Relaxed structures: Hf4AlP

In Hf4AlP, one Hf atom in 16 was replaced by Ti, Zr or Nb. All runs used one cell of 24 atoms, in which the atoms and the lattice relaxed.

Ti substituting for Hf in Hf4AlP (I422), 1 in 16, relaxed in r2SCAN:
24
Lattice="6.5675 0.0042 -5.1753 0.0089 6.5627 -5.1694 6.5627 0.0089 5.1694" pbc="T T T"
P 6.578 6.566 -7.757
Hf 5.543 4.304 -6.472
Hf 8.835 5.543 -6.454
Al 6.564 0.011 -5.176
P 3.286 3.286 -5.173
P 9.84 3.3 -5.169
Al 6.589 6.532 -5.145
Hf 8.83 1.023 -3.884
Hf 5.589 2.307 -3.881
Hf 1.024 4.299 -3.878
Ti 7.591 4.309 -3.881
Hf 4.306 5.547 -3.878
Hf 10.875 5.556 -3.883
Al 3.293 3.281 -2.586
Al 9.815 3.306 -2.617
P 6.583 6.557 -2.592
Hf 4.312 1.014 -1.29
Hf 10.86 1.038 -1.302
Hf 1.023 2.276 -1.285
Hf 7.587 2.26 -1.289
Hf 5.563 4.307 -1.302
Hf 8.826 5.552 -1.308
Hf 8.83 1.03 1.291
Hf 5.542 2.264 1.292

Ti substituting for Hf in Hf4AlP (I422), 1 in 16, relaxed in PBEsol:
24
Lattice="6.5129 0.0059 -5.1452 0.0105 6.5083 -5.1394 6.5083 0.0105 5.1394" pbc="T T T"
P 6.524 6.513 -7.712
Hf 5.497 4.27 -6.434
Hf 8.763 5.499 -6.418
Al 6.508 0.012 -5.145
P 9.757 3.277 -5.139
Al 6.537 6.478 -5.116
Hf 8.755 1.018 -3.861
Hf 5.545 2.291 -3.858
Hf 1.017 4.265 -3.855
Ti 7.533 4.278 -3.858
Hf 4.273 5.5 -3.856
Hf 10.787 5.512 -3.86
Al 3.267 3.254 -2.571
Al 9.732 3.282 -2.6
P 6.531 6.502 -2.577
Hf 4.277 1.009 -1.281
Hf 10.772 1.032 -1.296
Hf 7.525 2.242 -1.282
Hf 1.016 2.256 -1.278
Hf 5.516 4.274 -1.293
Hf 8.754 5.508 -1.298
P 9.768 3.269 -0.005
Hf 8.756 1.024 1.283
Hf 5.495 2.245 1.284

Zr substituting for Hf in Hf4AlP (I422), 1 in 16, relaxed in r2SCAN:
24
Lattice="6.5917 -0.0017 -5.1933 -0.0029 6.593 -5.1948 6.593 -0.0029 5.1948" pbc="T T T"
Hf 5.563 4.318 -6.502
Hf 8.864 5.568 -6.495
Al 6.593 0.001 -5.193
P 3.297 3.295 -5.194
Al 6.586 6.59 -5.195
Hf 8.865 1.018 -3.894
Hf 5.571 2.275 -3.895
Hf 1.022 4.32 -3.896
Zr 7.612 4.315 -3.895
Hf 4.315 5.569 -3.896
Hf 10.911 5.567 -3.895
P 6.592 0 -2.596
Al 3.297 3.296 -2.598
Al 9.886 3.29 -2.595
Hf 4.318 1.022 -1.299
Hf 10.911 1.019 -1.296
Hf 1.022 2.271 -1.308
Hf 7.614 2.266 -1.288
Hf 5.565 4.317 -1.289
Hf 8.865 5.567 -1.296
P 3.298 3.291 -0.002
Hf 8.867 1.022 1.3
Hf 5.568 2.271 1.299
P 6.588 0.001 2.6

Zr substituting for Hf in Hf4AlP (I422), 1 in 16, relaxed in PBEsol:
24
Lattice="6.5353 -0.0015 -5.1624 -0.0028 6.5366 -5.1641 6.5366 -0.0028 5.1641" pbc="T T T"
Hf 5.514 4.282 -6.464
Hf 8.786 5.52 -6.456
Al 6.536 0.001 -5.162
P 3.269 3.268 -5.163
Al 6.53 6.532 -5.164
Hf 8.788 1.011 -3.872
Hf 5.524 2.255 -3.872
Hf 1.014 4.284 -3.873
Zr 7.548 4.28 -3.872
Hf 4.279 5.52 -3.873
Hf 10.819 5.518 -3.872
P 6.536 0.001 -2.581
Al 3.27 3.268 -2.582
Al 9.801 3.262 -2.58
Hf 4.283 1.014 -1.292
Hf 10.819 1.012 -1.288
Hf 7.55 2.246 -1.28
Hf 1.014 2.251 -1.3
Hf 5.517 4.282 -1.281
Hf 8.788 5.518 -1.288
P 3.269 3.263 -0.001
Hf 8.789 1.014 1.292
Hf 5.519 2.25 1.291
P 6.533 -0.001 2.583

Nb substituting for Hf in Hf4AlP (I422), 1 in 16, relaxed in r2SCAN:
24
Lattice="6.5573 0.0147 -5.1819 0.0133 6.5587 -5.1836 6.5587 0.0133 5.1836" pbc="T T T"
P 6.571 6.572 -7.774
Hf 5.534 4.317 -6.491
Hf 8.823 5.551 -6.468
Al 6.553 0.02 -5.183
P 3.285 3.287 -5.183
P 9.824 3.313 -5.169
Al 6.583 6.543 -5.161
Hf 8.813 1.045 -3.885
Hf 5.582 2.311 -3.887
Hf 1.027 4.3 -3.887
Nb 7.601 4.33 -3.887
Hf 4.316 5.542 -3.888
Hf 10.864 5.56 -3.887
Al 3.291 3.282 -2.59
Al 9.814 3.312 -2.612
P 6.584 6.553 -2.604
Hf 4.303 1.017 -1.285
Hf 10.847 1.045 -1.305
Hf 1.027 2.274 -1.294
Hf 7.588 2.263 -1.282
Hf 5.56 4.314 -1.297
Hf 8.822 5.552 -1.306
Hf 8.818 1.034 1.297
Hf 5.537 2.265 1.296

Nb substituting for Hf in Hf4AlP (I422), 1 in 16, relaxed in PBEsol:
24
Lattice="6.503 0.0158 -5.1499 0.0134 6.5054 -5.1529 6.5054 0.0134 5.1529" pbc="T T T"
Hf 5.489 4.283 -6.45
Hf 8.751 5.507 -6.429
Al 6.498 0.021 -5.151
P 9.74 3.289 -5.136
Al 6.529 6.491 -5.133
Hf 8.738 1.039 -3.86
Hf 5.538 2.295 -3.863
Hf 1.019 4.266 -3.864
Nb 7.541 4.298 -3.863
Hf 4.282 5.495 -3.865
Hf 10.776 5.515 -3.862
P 6.502 0.015 -2.574
Al 3.264 3.255 -2.574
Al 9.734 3.285 -2.593
P 6.532 6.496 -2.59
Hf 4.267 1.011 -1.275
Hf 10.76 1.037 -1.298
Hf 7.527 2.246 -1.275
Hf 1.019 2.254 -1.287
Hf 5.513 4.279 -1.289
Hf 8.75 5.507 -1.296
P 9.763 3.273 0.001
Hf 8.745 1.028 1.289
Hf 5.49 2.245 1.289
